Relaxed structures: Pnma SrNbO3(101) on P42/nmc ZrO2(001)

1 cell of SrNbO3(101) on 5 of ZrO2(001), with [10-1] along [120]; the film is strained by +0.1% and −0.1% in the plane and +0.1% along its normal. The learned potential PET-MAD placed the film on the substrate, for up to three pairs of terminations. DFT then relaxed up to 6 Å on each side of the interface, with the rest of the substrate held and the rest of the film rigid, and the same atoms of each slab alone.

The interface (12 Nb, 106 O, 12 Sr and 35 Zr atoms), relaxed in r2SCAN+rVV10:
165
Lattice="3.5958 7.1917 0 -7.1917 3.5958 0 0 0 43.2" pbc="T T F"
O -5.412 3.603 6.792
O -1.817 3.603 6.792
O 1.779 3.603 6.792
O -1.817 7.199 6.792
O 1.779 7.199 6.792
Zr -1.815 1.804 7.739
Zr -5.41 5.4 7.739
Zr -1.815 5.4 7.739
Zr 1.781 5.4 7.739
Zr -1.815 8.995 7.739
O -3.612 1.808 8.677
O -0.016 1.808 8.677
O -3.612 5.404 8.677
O -0.016 5.404 8.677
O -3.612 9 8.677
O -5.41 3.605 9.409
O -1.815 3.605 9.409
O 1.781 3.605 9.409
O -1.815 7.201 9.409
O 1.781 7.201 9.409
Zr -3.615 3.597 10.379
Zr -0.019 3.597 10.379
Zr -3.615 7.193 10.379
Zr -0.019 7.193 10.379
Zr 3.577 7.193 10.379
O -0.006 1.799 11.384
O -3.602 5.395 11.384
O -0.006 5.395 11.384
O -3.602 8.991 11.384
O -0.006 8.991 11.384
O -5.395 3.596 11.989
O -1.799 3.596 11.989
O 1.796 3.596 11.989
O -1.8 7.192 11.989
O 1.796 7.192 11.989
Zr -1.798 1.798 12.999
Zr -5.394 5.394 12.999
Zr -1.798 5.394 12.999
Zr 1.798 5.394 12.999
Zr -1.798 8.99 12.999
O -3.596 1.798 14.04
O 0 1.798 14.04
O -3.596 5.394 14.04
O 0 5.394 14.04
O -3.596 8.99 14.04
O -5.394 3.596 14.558
O -1.798 3.596 14.558
O 1.798 3.596 14.558
O -1.798 7.192 14.558
O 1.798 7.192 14.558
Zr 0 0 15.599
Zr -3.596 3.596 15.599
Zr 0 3.596 15.599
Zr -3.596 7.192 15.599
Zr 0 7.192 15.599
O -3.596 1.798 16.64
O 0 1.798 16.64
O -3.596 5.394 16.64
O 0 5.394 16.64
O -3.596 8.99 16.64
O -5.394 3.596 17.159
O -1.798 3.596 17.159
O 1.798 3.596 17.159
O -1.798 7.192 17.159
O 1.798 7.192 17.159
Zr -1.798 1.798 18.2
Zr -5.394 5.394 18.2
Zr -1.798 5.394 18.2
Zr 1.798 5.394 18.2
Zr -1.798 8.99 18.2
O -3.603 1.808 19.211
O -0.005 1.797 19.225
O -3.599 5.384 19.221
O -0.005 5.4 19.222
O -3.603 8.997 19.227
O -5.407 3.603 19.811
O -1.799 3.6 19.794
O 1.789 3.599 19.796
O -1.817 7.199 19.793
O 1.776 7.201 19.793
Zr -0.017 0.015 20.811
Zr -3.584 3.626 20.79
Zr 0.009 3.607 20.823
Zr -3.607 7.221 20.823
Zr -0.019 7.203 20.802
O -0.109 1.81 21.813
O -3.713 5.415 21.806
O -0.113 5.408 21.801
O -3.734 9.005 21.812
O -0.108 9.013 21.773
O -5.602 3.6 22.508
O -1.956 3.628 22.471
O 1.647 3.61 22.479
O -1.917 7.203 22.463
O 1.711 7.211 22.465
Zr -2.005 1.808 23.437
Zr -5.602 5.396 23.404
Zr -1.952 5.414 23.399
Zr 1.708 5.429 23.393
Zr -1.878 9.007 23.47
O -0.137 8.93 24.327
O -0.235 2.285 24.412
O -3.765 5.241 24.379
O -0.137 5.571 24.373
O -3.663 8.487 24.39
O -1.966 9.889 26.117
Nb 0.6 6.242 26.247
O 1.659 8.071 26.172
O -2.749 3.622 26.265
Nb -4.506 4.545 26.254
O -1.182 7.152 26.326
Nb -2.991 8.187 26.349
Nb -0.95 2.6 26.358
O 2.453 5.378 26.632
O 0.795 1.799 26.716
O -0.142 4.44 26.735
O -3.786 6.344 26.75
Sr -0.188 8.956 27.984
Sr -1.96 5.387 28.223
Sr 3.414 7.202 28.22
Sr 1.629 3.613 28.329
O -4.624 4.186 28.331
O 0.788 6.537 28.327
O -1.31 2.523 28.364
O -2.749 8.351 28.357
O -0.263 4.536 30.134
O -3.695 6.261 30.126
O 0.75 1.85 30.183
Nb -1.083 2.679 30.296
Nb -4.669 4.482 30.258
Nb 0.701 6.32 30.267
O -1.044 7.282 30.277
Nb -2.859 8.114 30.298
O 2.472 5.323 30.417
O -2.9 3.542 30.528
O 1.696 8.048 30.578
O -2.061 9.94 30.585
Sr -2 5.352 32.188
Sr -0.203 8.95 32.224
O -0.833 2.809 32.312
Sr 1.647 3.654 32.314
O -4.739 4.757 32.313
O 0.474 6.188 32.318
Sr 3.448 7.264 32.322
O -2.816 7.835 32.317
O -2.803 3.751 34.081
O 2.549 5.464 34.088
O 1.489 8.156 34.075
O -1.859 9.829 34.076
Nb -1.079 2.691 34.33
Nb -4.687 4.496 34.329
Nb 0.709 6.306 34.331
Nb -2.867 8.094 34.33
O 0.648 1.664 34.467
O -0.073 4.443 34.545
O -3.889 6.352 34.544
O -1.133 7.09 34.541
Sr -2.12 5.121 36.103
Sr 1.794 3.958 36.217
Sr -0.219 8.925 36.163
O -1.449 2.605 36.282
O -4.522 4.146 36.283
O 1.105 6.407 36.303
Sr 3.453 7.261 36.258
O -3.012 8.464 36.304

The strained slab of Pnma SrNbO3(101) alone (12 Nb, 36 O and 12 Sr atoms), relaxed in r2SCAN+rVV10:
60
Lattice="3.5958 7.1917 0 -7.1917 3.5958 0 0 0 23.04" pbc="T T F"
O -3.024 3.645 6.494
O 2.359 5.422 6.492
O 1.466 8.126 6.472
O -2.134 9.927 6.473
O 0.568 1.839 6.633
Nb -1.248 2.728 6.605
Nb -4.825 4.517 6.605
O -0.332 4.531 6.65
O -3.931 6.331 6.648
Nb 0.588 6.336 6.606
O -1.233 7.227 6.63
Nb -3.039 8.15 6.606
Sr 1.469 3.643 8.449
Sr -2.129 5.435 8.402
Sr 3.278 7.259 8.448
Sr -0.339 9.015 8.403
O -1.375 2.652 8.523
O -4.805 4.369 8.523
O 0.708 6.391 8.524
O -3.065 8.276 8.524
O 0.64 1.981 10.384
O -0.506 4.607 10.362
O -3.762 6.235 10.365
O -1.144 7.401 10.411
Nb -1.226 2.726 10.515
Nb -4.835 4.53 10.515
Nb 0.56 6.317 10.519
Nb -3.033 8.114 10.519
O 2.277 5.254 10.639
O -3.11 3.47 10.667
O 1.622 8.038 10.69
O -2.295 9.996 10.688
Sr -2.159 5.367 12.417
O -0.992 2.824 12.542
Sr 1.488 3.669 12.544
O -4.898 4.772 12.542
O 0.315 6.203 12.547
O -2.975 7.851 12.547
Sr -0.362 8.965 12.453
Sr 3.289 7.279 12.551
O -2.962 3.766 14.311
O 2.39 5.48 14.317
O 1.33 8.171 14.305
O -2.018 9.845 14.305
Nb -1.238 2.706 14.559
Nb -4.846 4.511 14.559
Nb 0.549 6.322 14.56
Nb -3.026 8.109 14.56
O 0.489 1.679 14.697
O -0.232 4.458 14.775
O -4.048 6.367 14.773
O -1.292 7.106 14.771
Sr -2.279 5.136 16.332
Sr 1.635 3.974 16.446
Sr -0.378 8.94 16.393
O -1.608 2.62 16.511
O -4.681 4.161 16.513
O 0.946 6.423 16.533
Sr 3.294 7.276 16.487
O -3.171 8.479 16.533

The interface (12 Nb, 106 O, 12 Sr and 35 Zr atoms), relaxed in r2SCAN+rVV10:
165
Lattice="3.5958 7.1917 0 -7.1917 3.5958 0 0 0 43.2" pbc="T T F"
O -5.412 3.603 6.572
O -1.817 3.603 6.572
O 1.779 3.603 6.572
O -1.817 7.199 6.572
O 1.779 7.199 6.572
Zr -1.815 1.804 7.52
Zr -5.41 5.4 7.52
Zr -1.815 5.4 7.52
Zr 1.781 5.4 7.52
Zr -1.815 8.995 7.52
O -3.612 1.808 8.457
O -0.016 1.808 8.457
O -3.612 5.404 8.457
O -0.016 5.404 8.457
O -3.612 9 8.457
O -5.41 3.605 9.189
O -1.815 3.605 9.189
O 1.781 3.605 9.189
O -1.815 7.201 9.189
O 1.781 7.201 9.189
Zr -3.615 3.597 10.159
Zr -0.019 3.597 10.159
Zr -3.615 7.193 10.159
Zr -0.019 7.193 10.159
Zr 3.577 7.193 10.159
O -0.006 1.799 11.165
O -3.602 5.395 11.165
O -0.006 5.395 11.165
O -3.602 8.991 11.165
O -0.006 8.991 11.165
O -5.395 3.596 11.769
O -1.799 3.596 11.769
O 1.796 3.596 11.769
O -1.8 7.192 11.769
O 1.796 7.192 11.769
Zr -1.798 1.798 12.779
Zr -5.394 5.394 12.779
Zr -1.798 5.394 12.779
Zr 1.798 5.394 12.779
Zr -1.798 8.99 12.779
O -3.596 1.798 13.82
O 0 1.798 13.82
O -3.596 5.394 13.82
O 0 5.394 13.82
O -3.596 8.99 13.82
O -5.394 3.596 14.338
O -1.798 3.596 14.338
O 1.798 3.596 14.338
O -1.798 7.192 14.338
O 1.798 7.192 14.338
Zr 0 0 15.38
Zr -3.596 3.596 15.38
Zr 0 3.596 15.38
Zr -3.596 7.192 15.38
Zr 0 7.192 15.38
O -3.596 1.798 16.421
O 0 1.798 16.421
O -3.596 5.394 16.421
O 0 5.394 16.421
O -3.596 8.99 16.421
O -5.394 3.596 16.939
O -1.798 3.596 16.939
O 1.798 3.596 16.939
O -1.798 7.192 16.939
O 1.798 7.192 16.939
Zr -1.798 1.798 17.98
Zr -5.394 5.394 17.98
Zr -1.798 5.394 17.98
Zr 1.798 5.394 17.98
Zr -1.798 8.99 17.98
O -3.598 1.829 19.001
O -0.003 1.804 18.989
O -3.588 5.4 18.998
O 0.001 5.403 19.024
O -3.598 9.014 19.001
O -1.791 3.614 19.542
O -5.404 3.616 19.573
O 1.803 3.605 19.562
O -1.787 7.202 19.598
O 1.781 7.203 19.602
Zr -3.587 3.61 20.549
Zr 0.009 3.643 20.567
Zr -3.588 7.176 20.605
Zr 0.004 7.172 20.632
Zr -3.602 10.77 20.604
O -3.606 1.812 21.592
O -0.041 1.83 21.552
O -3.697 5.383 21.566
O 0.027 5.402 21.636
O -3.596 8.967 21.581
O -5.465 3.563 22.241
O 1.774 3.635 22.222
O -1.857 3.668 22.156
O -1.85 7.131 22.296
O 1.844 7.179 22.315
Zr -5.5 5.402 23.079
Zr -1.837 1.922 23.175
Zr 1.801 5.403 23.223
Zr -1.768 8.926 23.152
Zr -1.877 5.28 23.354
O 0.001 1.95 24.172
O -3.795 5.379 24.185
O -0.023 8.655 24.177
O -3.546 8.986 24.222
O 0.061 5.448 24.33
Sr -0.569 3.326 26.285
Sr 0.299 7.262 26.402
Sr -4.461 5.19 26.542
O 1.824 3.994 26.619
O -2.077 6.516 26.592
Sr -3.051 8.923 26.649
O 0.298 0.795 26.683
O -4.267 2.55 26.691
O -1.925 1.791 28.215
O -0.217 5.167 28.26
O -2.989 4.439 28.445
O 2.425 6.22 28.364
Nb -0.179 0.787 28.499
Nb -3.78 2.58 28.507
Nb 1.62 4.374 28.497
Nb -1.958 6.174 28.5
O -0.924 7.898 28.742
O 0.773 2.555 28.798
O -3.706 7.172 28.805
O -5.623 3.384 28.938
O -0.466 0.76 30.529
O -3.482 2.584 30.53
Sr -1.04 3.456 30.484
O 1.517 4.597 30.514
Sr -4.631 5.256 30.478
O -1.83 5.957 30.511
Sr 0.69 7.092 30.597
Sr -2.914 8.88 30.579
O -5.47 3.653 32.397
O -3.853 6.885 32.4
O -1.24 8.053 32.422
Nb -0.172 0.775 32.548
Nb -3.753 2.574 32.548
O 0.541 2.668 32.456
Nb 1.628 4.375 32.548
Nb -1.96 6.16 32.547
O 2.736 6.065 32.63
O -2.062 1.475 32.687
O -2.676 4.276 32.656
O -0.067 5.466 32.684
O -0.043 0.794 34.553
O -3.885 2.551 34.553
O 1.686 4.255 34.553
O -2.022 6.276 34.551
Sr -1.054 3.464 34.656
Sr -4.643 5.261 34.674
Sr 0.732 7.068 34.693
Sr -2.871 8.868 34.706
Nb -0.15 0.786 36.492
O -1.957 1.686 36.45
Nb -3.772 2.575 36.49
O -2.866 4.373 36.459
Nb 1.636 4.359 36.491
O -0.169 5.262 36.45
Nb -1.967 6.183 36.49
O 2.522 6.173 36.466
O 0.74 2.57 36.56
O -5.561 3.467 36.571
O -3.756 7.076 36.57
O -1.052 7.962 36.559

The strained slab of Pnma SrNbO3(101) alone (12 Nb, 36 O and 12 Sr atoms), relaxed in r2SCAN+rVV10:
60
Lattice="3.5958 7.1917 0 -7.1917 3.5958 0 0 0 23.04" pbc="T T F"
O 0.106 1.105 6.528
O -4.022 2.581 6.535
O 1.667 4.227 6.528
O -1.988 6.647 6.535
Sr -0.866 3.543 6.686
Sr -4.69 5.454 6.659
Sr 0.547 7.332 6.729
Sr -2.85 9.03 6.698
O -1.926 1.915 8.317
O -2.938 4.579 8.306
O -0.2 5.368 8.317
O 2.462 6.374 8.269
Nb -0.169 0.935 8.478
Nb -3.759 2.749 8.479
Nb 1.639 4.55 8.477
Nb -1.966 6.334 8.478
O 0.789 2.716 8.699
O -5.599 3.561 8.664
O -3.719 7.319 8.663
O -0.965 8.088 8.703
O -0.37 0.878 10.472
O -3.542 2.804 10.474
O 1.565 4.745 10.472
Sr -4.636 5.429 10.539
O -1.882 6.128 10.474
Sr -1.034 3.628 10.564
Sr 0.69 7.26 10.647
Sr -2.889 9.05 10.608
O 0.554 2.834 12.422
O -5.457 3.818 12.364
O -3.84 7.05 12.366
O -1.227 8.219 12.388
Nb -0.16 0.94 12.515
Nb -3.74 2.739 12.514
Nb 1.641 4.541 12.515
Nb -1.947 6.325 12.514
O -2.663 4.441 12.622
O -0.054 5.632 12.65
O 2.748 6.231 12.596
O -2.05 1.64 12.654
O -0.03 0.96 14.52
O -3.873 2.717 14.519
O 1.699 4.421 14.52
O -2.009 6.442 14.518
Sr -1.041 3.63 14.622
Sr -4.63 5.427 14.641
Sr 0.745 7.234 14.659
Sr -2.859 9.034 14.672
O -1.945 1.851 16.417
O -2.853 4.539 16.425
O -0.157 5.427 16.417
O 2.535 6.339 16.432
Nb -0.138 0.952 16.458
Nb -3.759 2.74 16.457
O 0.753 2.736 16.526
O -5.548 3.633 16.537
Nb 1.648 4.525 16.458
Nb -1.954 6.348 16.456
O -3.744 7.242 16.536
O -1.039 8.127 16.526

The interface (12 Nb, 106 O, 12 Sr and 35 Zr atoms), relaxed in r2SCAN+rVV10:
165
Lattice="3.5958 7.1917 0 -7.1917 3.5958 0 0 0 44.8" pbc="T T F"
O -5.412 3.603 7.104
O -1.817 3.603 7.104
O 1.779 3.603 7.104
O -1.817 7.199 7.104
O 1.779 7.199 7.104
Zr -1.815 1.804 8.051
Zr -5.41 5.4 8.051
Zr -1.815 5.4 8.051
Zr 1.781 5.4 8.051
Zr -1.815 8.995 8.051
O -3.612 1.808 8.989
O -0.016 1.808 8.989
O -3.612 5.404 8.989
O -0.016 5.404 8.989
O -3.612 9 8.989
O -5.41 3.605 9.721
O -1.815 3.605 9.721
O 1.781 3.605 9.721
O -1.815 7.201 9.721
O 1.781 7.201 9.721
Zr -3.615 3.597 10.691
Zr -0.019 3.597 10.691
Zr -3.615 7.193 10.691
Zr -0.019 7.193 10.691
Zr 3.577 7.193 10.691
O -0.006 1.799 11.696
O -3.602 5.395 11.696
O -0.006 5.395 11.696
O -3.602 8.991 11.696
O -0.006 8.991 11.696
O -5.395 3.596 12.301
O -1.799 3.596 12.301
O 1.796 3.596 12.301
O -1.8 7.192 12.301
O 1.796 7.192 12.301
Zr -1.798 1.798 13.31
Zr -5.394 5.394 13.31
Zr -1.798 5.394 13.31
Zr 1.798 5.394 13.31
Zr -1.798 8.99 13.31
O -3.596 1.798 14.351
O 0 1.798 14.351
O -3.596 5.394 14.351
O 0 5.394 14.351
O -3.596 8.99 14.351
O -5.394 3.596 14.87
O -1.798 3.596 14.87
O 1.798 3.596 14.87
O -1.798 7.192 14.87
O 1.798 7.192 14.87
Zr 0 0 15.911
Zr -3.596 3.596 15.911
Zr 0 3.596 15.911
Zr -3.596 7.192 15.911
Zr 0 7.192 15.911
O -3.596 1.798 16.952
O 0 1.798 16.952
O -3.596 5.394 16.952
O 0 5.394 16.952
O -3.596 8.99 16.952
O -5.394 3.596 17.47
O -1.798 3.596 17.47
O 1.798 3.596 17.47
O -1.798 7.192 17.47
O 1.798 7.192 17.47
Zr -1.798 1.798 18.512
Zr -5.394 5.394 18.512
Zr -1.798 5.394 18.512
Zr 1.798 5.394 18.512
Zr -1.798 8.99 18.512
O -3.597 1.825 19.538
O -0.002 1.767 19.526
O -3.592 5.359 19.531
O -0.002 5.388 19.541
O -3.599 8.98 19.5
O -1.784 3.584 20.091
O 1.773 3.561 20.12
O -1.826 7.205 20.109
O 1.766 7.22 20.109
O -5.414 3.568 20.153
Zr -3.57 3.554 21.082
Zr -3.627 7.235 21.131
Zr -0.019 7.228 21.112
Zr 3.573 7.165 21.13
Zr 0.001 3.654 21.159
O -4.02 8.996 21.959
O -0.04 1.801 22.137
O -3.816 5.356 22.109
O -0.085 5.463 22.116
O -0.223 8.997 22.113
O -1.884 3.594 22.692
O -1.989 7.161 22.796
O 1.583 3.645 22.915
O 1.608 7.329 22.856
O -5.688 3.458 22.971
Zr -5.486 5.36 23.577
Zr -2.006 5.349 23.739
Zr -1.711 1.882 23.821
Zr 1.569 5.556 23.826
Zr -1.661 8.835 23.906
O -3.687 8.908 24.445
O -3.385 2.213 24.713
O -0.359 5.116 24.681
O -3.814 5.338 24.792
O 0.07 1.853 24.89
O 1.718 6.384 25.808
O -1.823 8.101 25.847
Sr -4.389 7.251 26.236
Sr -6.58 3.433 26.27
O -5.466 5.35 27.57
O 0.812 4.43 27.72
O -2.756 6.219 27.789
Nb 1.611 6.266 27.752
Nb -1.794 8.008 27.792
Nb -0.093 2.67 27.883
Nb -3.648 4.437 27.896
O -3.701 8.917 27.933
O -0.935 0.832 27.986
O -4.641 2.689 27.96
O -1.889 3.522 27.988
O -0.074 7.169 28.079
Sr -2.772 1.739 29.746
Sr -0.983 5.349 29.722
O 0.128 2.714 29.793
O -3.775 4.632 29.8
O 1.603 6.1 29.836
O -1.93 7.906 29.844
Sr -6.381 3.534 29.898
Sr -4.543 7.233 29.904
O -1.099 0.912 31.626
O -4.463 2.594 31.629
O -1.82 3.677 31.705
O -3.629 9.047 31.679
Nb -0.085 2.652 31.819
Nb -3.681 4.45 31.819
Nb 1.714 6.247 31.819
Nb -1.882 8.046 31.819
O -5.542 5.219 31.934
O 0.931 4.391 32.011
O -2.897 6.304 32.008
O -0.136 7.041 31.96
Sr -2.814 1.68 33.815
O -0.305 2.586 33.809
O -3.596 4.233 33.81
Sr -0.972 5.36 33.823
O 1.93 6.313 33.817
O -1.957 8.255 33.818
Sr -6.386 3.524 33.918
Sr -4.526 7.25 33.906
O -0.067 7.178 35.483
O -5.461 5.38 35.609
O 0.744 4.469 35.727
O -2.723 6.203 35.731
Nb -0.066 2.635 35.757
Nb -3.703 4.457 35.755
O -3.695 8.912 35.825
O -0.974 0.881 35.927
O -4.561 2.676 35.931
O -1.89 3.53 35.913
Nb 1.758 6.24 35.939
Nb -1.913 8.079 35.939
Sr -2.844 1.623 37.63
Sr -0.943 5.433 37.602
O 1.262 6.412 37.727
O -1.476 7.783 37.726

The strained slab of Pnma SrNbO3(101) alone (12 Nb, 36 O and 12 Sr atoms), relaxed in r2SCAN+rVV10:
60
Lattice="3.5958 7.1917 0 -7.1917 3.5958 0 0 0 25.6" pbc="T T F"
O 2.154 6.071 6.902
O -2.286 8.292 6.901
Sr -6.418 3.472 7.025
Sr -4.533 7.239 6.992
O 0.806 4.405 8.68
O -5.486 5.326 8.653
O -2.81 6.214 8.681
Nb 1.667 6.237 8.68
Nb -1.861 8 8.678
O -0.94 0.834 8.893
O -4.619 2.674 8.889
Nb -0.12 2.66 8.879
Nb -3.653 4.425 8.881
O -0.086 7.139 8.861
O -1.897 3.519 9.079
O -3.694 8.912 9.145
Sr -2.833 1.645 10.724
Sr -0.972 5.368 10.721
O 0.193 2.69 10.808
Sr -6.383 3.537 10.821
O -3.806 4.692 10.809
O 1.524 6.152 10.826
Sr -4.541 7.217 10.84
O -1.837 7.836 10.825
O -1.099 0.902 12.606
O -4.463 2.584 12.609
O -1.821 3.667 12.684
O -3.629 9.037 12.659
Nb -0.086 2.642 12.799
Nb -3.681 4.44 12.799
Nb 1.713 6.237 12.799
Nb -1.882 8.036 12.799
O -5.542 5.209 12.914
O -0.136 7.031 12.94
O 0.93 4.381 12.991
O -2.897 6.295 12.988
Sr -2.814 1.67 14.794
O -0.305 2.576 14.788
O -3.596 4.223 14.79
Sr -0.973 5.35 14.803
O 1.93 6.303 14.797
O -1.957 8.245 14.798
Sr -6.386 3.514 14.898
Sr -4.526 7.24 14.886
O -0.067 7.168 16.462
O -5.461 5.37 16.589
Nb -0.067 2.625 16.737
Nb -3.703 4.447 16.735
O 0.744 4.459 16.707
O -2.723 6.193 16.711
O -3.695 8.902 16.805
O -0.975 0.871 16.907
O -4.561 2.666 16.911
O -1.891 3.52 16.892
Nb 1.757 6.23 16.919
Nb -1.913 8.069 16.919
Sr -2.844 1.613 18.61
Sr -0.943 5.423 18.582
O 1.262 6.402 18.707
O -1.476 7.774 18.706
